Relaxed crystal structures

BaPtZn2 (Cmcm), relaxed in r2SCAN:
{"group": "Cmcm", "cell": {"a": 4.22, "b": 11.638, "c": 7.616}, "sites": [["Ba", "4c", 0, 0.0495, 0.25], ["Pt", "4c", 0, 0.7803, 0.25], ["Zn", "8f", 0, 0.3154, 0.0609]]}

ScZn2 (Imma), relaxed in r2SCAN:
{"group": "Imma", "cell": {"a": 4.29, "b": 6.489, "c": 7.381}, "sites": [["Sc", "4e", 0, 0.25, 0.5188], ["Zn", "8h", 0, 0.0311, 0.1663]]}

MgAg2Zn (P4/mmm), relaxed in r2SCAN:
{"group": "P4/mmm", "cell": {"a": 3.216, "c": 6.457}, "sites": [["Mg", "1a", 0, 0, 0], ["Zn", "1b", 0, 0, 0.5], ["Ag", "2h", 0.5, 0.5, 0.2669]]}

LiCuZn2 (P4/mmm), relaxed in r2SCAN:
{"group": "P4/mmm", "cell": {"a": 2.984, "c": 5.86}, "sites": [["Li", "1a", 0, 0, 0], ["Cu", "1b", 0, 0, 0.5], ["Zn", "2h", 0.5, 0.5, 0.2612]]}

LiCuZn2 (Pmma), relaxed in r2SCAN:
{"group": "Pmma", "cell": {"a": 4.241, "b": 5.723, "c": 4.309}, "sites": [["Li", "2e", 0.25, 0, 0.2822], ["Cu", "2f", 0.25, 0.5, 0.2991], ["Zn", "4k", 0.25, 0.2618, 0.7924]]}

Mg2Pd5Zn3 (P4/mmm), relaxed in r2SCAN:
{"group": "P4/mmm", "cell": {"a": 2.957, "c": 16.704}, "sites": [["Pd", "1c", 0.5, 0.5, 0], ["Mg", "2g", 0, 0, 0.1056], ["Pd", "2h", 0.5, 0.5, 0.2133], ["Zn", "2g", 0, 0, 0.3078], ["Pd", "2h", 0.5, 0.5, 0.4044], ["Zn", "1b", 0, 0, 0.5]]}

Mg2Pd5Zn3 (Cmmm), relaxed in r2SCAN:
{"group": "Cmmm", "cell": {"a": 20.693, "b": 4.129, "c": 3.395}, "sites": [["Zn", "2a", 0, 0, 0], ["Mg", "4g", 0.399, 0, 0], ["Zn", "4g", 0.1996, 0, 0], ["Pd", "2c", 0.5, 0, 0.5], ["Pd", "4h", 0.1004, 0, 0.5], ["Pd", "4h", 0.2975, 0, 0.5]]}

Mg2Pt5Zn3 (Cmmm), relaxed in r2SCAN:
{"group": "Cmmm", "cell": {"a": 20.407, "b": 4.061, "c": 3.521}, "sites": [["Zn", "2a", 0, 0, 0], ["Mg", "4g", 0.3993, 0, 0], ["Zn", "4g", 0.1996, 0, 0], ["Pt", "2c", 0.5, 0, 0.5], ["Pt", "4h", 0.1003, 0, 0.5], ["Pt", "4h", 0.2983, 0, 0.5]]}

Mg2Pt5Zn3 (Pmmm), relaxed in r2SCAN:
{"group": "Pmmm", "cell": {"a": 14.506, "b": 2.906, "c": 3.47}, "sites": [["Pt", "1g", 0, 0.5, 0.5], ["Mg", "2i", 0.1037, 0, 0], ["Pt", "2l", 0.2066, 0.5, 0.5], ["Zn", "2i", 0.3044, 0, 0], ["Pt", "2l", 0.4021, 0.5, 0.5], ["Zn", "1b", 0.5, 0, 0]]}

Mg2Pt5Zn3 (Pmmm), relaxed in PBEsol:
{"group": "Pmmm", "cell": {"a": 14.394, "b": 2.885, "c": 3.481}, "sites": [["Zn", "1a", 0, 0, 0], ["Pt", "2l", 0.0974, 0.5, 0.5], ["Mg", "2i", 0.201, 0, 0], ["Pt", "2l", 0.3047, 0.5, 0.5], ["Zn", "2i", 0.4024, 0, 0], ["Pt", "1h", 0.5, 0.5, 0.5]]}

Mg2PdPt4Zn3 (Pmmm), relaxed in PBEsol:
{"group": "Pmmm", "cell": {"a": 14.438, "b": 2.89, "c": 3.457}, "sites": [["Zn", "1a", 0, 0, 0], ["Pt", "2l", 0.0973, 0.5, 0.5], ["Mg", "2i", 0.2016, 0, 0], ["Pt", "2l", 0.3058, 0.5, 0.5], ["Zn", "2i", 0.4028, 0, 0], ["Pd", "1h", 0.5, 0.5, 0.5]]}

Mg2Pd5Zn3 (Pmmm), relaxed in PBEsol:
{"group": "Pmmm", "cell": {"a": 14.59, "b": 2.921, "c": 3.372}, "sites": [["Pd", "1g", 0, 0.5, 0.5], ["Mg", "2i", 0.1053, 0, 0], ["Pd", "2l", 0.2099, 0.5, 0.5], ["Zn", "2i", 0.3064, 0, 0], ["Pd", "2l", 0.4031, 0.5, 0.5], ["Zn", "1b", 0.5, 0, 0]]}

Mg2PdPt4Zn3 (Pmmm), relaxed in r2SCAN:
{"group": "Pmmm", "cell": {"a": 14.533, "b": 2.908, "c": 3.454}, "sites": [["Zn", "1a", 0, 0, 0], ["Pt", "2l", 0.0974, 0.5, 0.5], ["Mg", "2i", 0.2013, 0, 0], ["Pt", "2l", 0.3055, 0.5, 0.5], ["Zn", "2i", 0.4023, 0, 0], ["Pd", "1h", 0.5, 0.5, 0.5]]}

Mg2PdPt4Zn3 (Pmm2), relaxed in r2SCAN:
{"group": "Pmm2", "cell": {"a": 3.474, "b": 5.787, "c": 14.485}, "sites": [["Mg", "1a", 0, 0, 0], ["Mg", "1a", 0, 0, 0.4023], ["Mg", "1b", 0, 0.5, 0.2014], ["Mg", "1b", 0, 0.5, 0.6034], ["Pd", "2h", 0.5, 0.2445, 0.7042], ["Pt", "2h", 0.5, 0.2495, 0.1011], ["Pt", "2h", 0.5, 0.25, 0.3018], ["Pt", "2h", 0.5, 0.2504, 0.5032], ["Pt", "2h", 0.5, 0.255, 0.8994], ["Zn", "1a", 0, 0, 0.2015], ["Zn", "1a", 0, 0, 0.602], ["Zn", "1a", 0, 0, 0.8039], ["Zn", "1b", 0, 0.5, 0.0014], ["Zn", "1b", 0, 0.5, 0.4022], ["Zn", "1b", 0, 0.5, 0.8007]]}

Mg2PdPt4Zn3 (P4mm), relaxed in r2SCAN:
{"group": "P4mm", "cell": {"a": 4.088, "c": 17.416}, "sites": [["Zn", "1a", 0, 0, 0], ["Zn", "1b", 0.5, 0.5, 0], ["Pd", "2c", 0.5, 0, 0.0951], ["Mg", "1a", 0, 0, 0.1961], ["Zn", "1b", 0.5, 0.5, 0.1965], ["Pt", "2c", 0.5, 0, 0.2961], ["Mg", "1a", 0, 0, 0.3976], ["Zn", "1b", 0.5, 0.5, 0.3979], ["Pt", "2c", 0.5, 0, 0.4986], ["Mg", "1a", 0, 0, 0.5997], ["Zn", "1b", 0.5, 0.5, 0.5997], ["Pt", "2c", 0.5, 0, 0.7007], ["Mg", "1a", 0, 0, 0.8018], ["Zn", "1b", 0.5, 0.5, 0.8017], ["Pt", "2c", 0.5, 0, 0.9041]]}
